Relaxed structures: ScAu3

Films of ScAu3 with (001) faces were cut to different thicknesses. Each has the bulk's composition, and bare surfaces. The in-plane lattice was held at the bulk's, and all atoms relaxed.

ScAu3 (Pmmn), relaxed in TM (VASP):
{"group": "Pmmn", "origin": 2, "cell": {"a": 4.82, "b": 5.83, "c": 5.009}, "sites": [["Au", "2b", 0.25, 0.75, 0.1593], ["Au", "4e", 0.25, 0.5021, 0.6622], ["Sc", "2a", 0.25, 0.25, 0.1555]]}

The (001) surface of ScAu3 (Pmmn), 5.0 Å film, relaxed in r2SCAN (VASP):
8
Lattice="4.861 0 0 0 5.9057 0 0 0 16.3686" pbc="T T F"
Au 2.43 1.446 6.616
Au 2.43 4.46 6.616
Au 0 2.953 6.944
Sc 0 0 7.442
Sc 2.43 2.953 8.927
Au 2.43 0 9.424
Au 0 1.507 9.753
Au 0 4.399 9.753

The (001) surface of ScAu3 (Pmmn), 5.0 Å film, relaxed in PBEsol (Quantum ESPRESSO):
8
Lattice="4.8088 0 0 0 5.8044 0 0 0 16.3686" pbc="T T F"
Au 2.404 1.431 6.635
Au 2.404 4.373 6.635
Au 0 2.902 6.998
Sc 0 0 7.423
Sc 2.404 2.902 8.945
Au 2.404 0 9.371
Au 0 1.471 9.734
Au 0 4.334 9.734

The (001) surface of ScAu3 (Pmmn), 5.0 Å film, relaxed in TM (VASP):
8
Lattice="4.8199 0 0 0 5.8285 0 0 0 16.3686" pbc="T T F"
Au 2.41 1.437 6.615
Au 2.41 4.391 6.615
Au 0 2.914 7.027
Sc 0 0 7.425
Sc 2.41 2.914 8.944
Au 2.41 0 9.341
Au 0 1.477 9.754
Au 0 4.352 9.754

The (001) surface of ScAu3 (Pmmn), 10.0 Å film, relaxed in r2SCAN (VASP):
16
Lattice="4.861 0 0 0 5.9057 0 0 0 21.3503" pbc="T T F"
Au 2.43 1.488 6.558
Au 2.43 4.417 6.558
Au 0 2.953 7.175
Sc 0 0 7.375
Sc 2.43 2.953 8.938
Au 2.43 0 9.073
Au 0 1.491 9.783
Au 0 4.415 9.783
Au 2.43 1.462 11.567
Au 2.43 4.444 11.567
Au 0 2.953 12.277
Sc 0 0 12.412
Sc 2.43 2.953 13.975
Au 2.43 0 14.175
Au 0 1.464 14.792
Au 0 4.441 14.792

The (001) surface of ScAu3 (Pmmn), 10.0 Å film, relaxed in PBEsol (Quantum ESPRESSO):
16
Lattice="4.8088 0 0 0 5.8044 0 0 0 21.3503" pbc="T T F"
Au 2.404 1.469 6.595
Au 2.404 4.336 6.595
Au 0 2.902 7.231
Sc 0 0 7.381
Sc 2.404 2.902 8.963
Au 2.404 0 9.076
Au 0 1.461 9.799
Au 0 4.344 9.799
Au 2.404 1.442 11.551
Au 2.404 4.363 11.551
Au 0 2.902 12.275
Sc 0 0 12.387
Sc 2.404 2.902 13.97
Au 2.404 0 14.12
Au 0 1.433 14.755
Au 0 4.371 14.755

The (001) surface of ScAu3 (Pmmn), 10.0 Å film, relaxed in TM (VASP):
16
Lattice="4.8199 0 0 0 5.8285 0 0 0 21.3503" pbc="T T F"
Au 2.41 1.474 6.566
Au 2.41 4.355 6.566
Au 0 2.914 7.227
Sc 0 0 7.364
Sc 2.41 2.914 8.956
Au 2.41 0 9.064
Au 0 1.465 9.803
Au 0 4.363 9.803
Au 2.41 1.449 11.547
Au 2.41 4.38 11.547
Au 0 2.914 12.286
Sc 0 0 12.394
Sc 2.41 2.914 13.986
Au 2.41 0 14.123
Au 0 1.441 14.784
Au 0 4.388 14.784

The (001) surface of ScAu3 (Pmmn), 14.9 Å film, relaxed in r2SCAN (VASP):
24
Lattice="4.861 0 0 0 5.9057 0 0 0 26.332" pbc="T T F"
Au 2.43 1.494 6.547
Au 2.43 4.411 6.547
Au 0 2.953 7.199
Sc 0 0 7.371
Sc 2.43 2.953 8.933
Au 2.43 0 9.033
Au 0 1.496 9.802
Au 0 4.409 9.802
Au 2.43 1.474 11.507
Au 2.43 4.431 11.507
Au 0 2.953 12.347
Sc 0 0 12.382
Sc 2.43 2.953 13.95
Au 2.43 0 13.985
Au 0 1.478 14.825
Au 0 4.427 14.825
Au 2.43 1.456 16.53
Au 2.43 4.449 16.53
Au 0 2.953 17.299
Sc 0 0 17.399
Sc 2.43 2.953 18.961
Au 2.43 0 19.133
Au 0 1.459 19.785
Au 0 4.447 19.785

The (001) surface of ScAu3 (Pmmn), 14.9 Å film, relaxed in PBEsol (Quantum ESPRESSO):
24
Lattice="4.8088 0 0 0 5.8044 0 0 0 26.332" pbc="T T F"
Au 2.404 1.472 6.596
Au 2.404 4.333 6.596
Au 0 2.902 7.256
Sc 0 0 7.388
Sc 2.404 2.902 8.965
Au 2.404 0 9.057
Au 0 1.465 9.827
Au 0 4.339 9.827
Au 2.404 1.449 11.515
Au 2.404 4.355 11.515
Sc 0 0 12.384
Au 0 2.902 12.35
Sc 2.404 2.902 13.948
Au 2.404 0 13.982
Au 0 1.453 14.817
Au 0 4.351 14.817
Au 2.404 1.437 16.505
Au 2.404 4.367 16.505
Au 0 2.902 17.276
Sc 0 0 17.367
Sc 2.404 2.902 18.944
Au 2.404 0 19.076
Au 0 1.43 19.736
Au 0 4.374 19.736

The (001) surface of ScAu3 (Pmmn), 14.9 Å film, relaxed in TM (VASP):
24
Lattice="4.8199 0 0 0 5.8285 0 0 0 26.332" pbc="T T F"
Au 2.41 1.477 6.56
Au 2.41 4.352 6.56
Au 0 2.914 7.235
Sc 0 0 7.366
Au 2.41 0 9.04
Sc 2.41 2.914 8.951
Au 0 1.47 9.817
Au 0 4.358 9.817
Au 2.41 1.454 11.507
Au 2.41 4.374 11.507
Au 0 2.914 12.342
Sc 0 0 12.379
Au 2.41 0 13.99
Sc 2.41 2.914 13.953
Au 0 1.46 14.825
Au 0 4.368 14.825
Au 2.41 1.444 16.515
Au 2.41 4.385 16.515
Au 0 2.914 17.292
Sc 0 0 17.381
Sc 2.41 2.914 18.966
Au 2.41 0 19.097
Au 0 1.438 19.772
Au 0 4.391 19.772
